Relaxed structures from a DFT study of H2 adsorbed on a free monolayer of WSe2

They can include metastable forms and reference structures, such as a clean host or a free molecule. Learned potentials proposed many of the starting structures, and made any amorphous part.

A slab (H2Se32W16), relaxed in r2SCAN+rVV10 with the first atom held:
50
Lattice="13.1999 0 0 -6.5999 11.4314 0 0 0 20" pbc="T T F"
Se 1.65 0.953 5
Se 4.95 0.953 5.001
Se 8.25 0.953 5.001
Se 11.55 0.952 5.001
Se 0 3.811 5.001
Se 3.3 3.81 5.001
Se 6.6 3.81 5.001
Se 9.9 3.81 5.001
Se -1.65 6.668 5
Se 1.65 6.668 5.001
Se 4.95 6.668 5
Se 8.25 6.668 5
Se -3.299 9.526 5
Se 0 9.526 5.001
Se 3.301 9.526 5.001
Se 6.6 9.526 5.001
W 0 1.905 6.665
W 3.3 1.905 6.665
W 6.6 1.905 6.665
W 9.9 1.905 6.665
W -1.65 4.763 6.665
W 1.65 4.763 6.665
W 4.95 4.763 6.665
W 8.25 4.763 6.665
W -3.3 7.621 6.665
W 0 7.621 6.665
W 3.3 7.621 6.665
W 6.6 7.62 6.665
W -4.949 10.479 6.664
W -1.65 10.479 6.665
W 1.65 10.479 6.665
W 4.95 10.479 6.666
Se 1.65 0.952 8.329
Se 4.95 0.953 8.329
Se 8.25 0.953 8.33
Se 11.55 0.953 8.33
Se 0 3.81 8.329
Se 3.3 3.81 8.33
Se 6.6 3.811 8.33
Se 9.9 3.81 8.33
Se -1.65 6.668 8.329
Se 1.65 6.668 8.33
Se 4.95 6.668 8.33
Se 8.25 6.668 8.329
Se -3.3 9.526 8.329
Se 0 9.526 8.33
Se 3.3 9.526 8.33
Se 6.602 9.525 8.328
H 5.444 10.263 11.395
H 4.806 10.527 11.667

A slab (H2Se32W16), relaxed in r2SCAN+rVV10 with the first atom held:
50
Lattice="13.1999 0 0 -6.5999 11.4314 0 0 0 20" pbc="T T F"
Se 1.65 0.953 5
Se 4.95 0.953 5
Se 8.25 0.953 4.999
Se 11.55 0.953 5
Se 0.001 3.81 4.999
Se 3.301 3.81 5
Se 6.601 3.81 5
Se 9.9 3.811 4.999
Se -1.65 6.669 4.999
Se 1.651 6.668 4.999
Se 4.951 6.668 5
Se 8.25 6.668 4.999
Se -3.3 9.527 5
Se 0 9.526 4.999
Se 3.301 9.526 4.999
Se 6.6 9.526 5
W 0 1.905 6.664
W 3.3 1.905 6.664
W 6.601 1.905 6.664
W 9.9 1.905 6.664
W -1.649 4.763 6.663
W 1.651 4.763 6.664
W 4.95 4.763 6.664
W 8.251 4.763 6.664
W -3.3 7.621 6.664
W 0 7.621 6.663
W 3.301 7.621 6.664
W 6.6 7.621 6.664
W -4.95 10.479 6.664
W -1.65 10.479 6.664
W 1.65 10.479 6.663
W 4.95 10.479 6.664
Se 1.65 0.953 8.329
Se 4.951 0.953 8.329
Se 8.25 0.952 8.328
Se 11.55 0.953 8.329
Se 0 3.811 8.328
Se 3.3 3.811 8.329
Se 6.601 3.81 8.328
Se 9.901 3.811 8.328
Se -1.65 6.668 8.328
Se 1.65 6.668 8.328
Se 4.95 6.668 8.329
Se 8.251 6.668 8.328
Se -3.299 9.526 8.328
Se 0.001 9.526 8.328
Se 3.3 9.526 8.328
Se 6.6 9.526 8.329
H 8.175 2.934 11.405
H 8.669 2.558 11.812
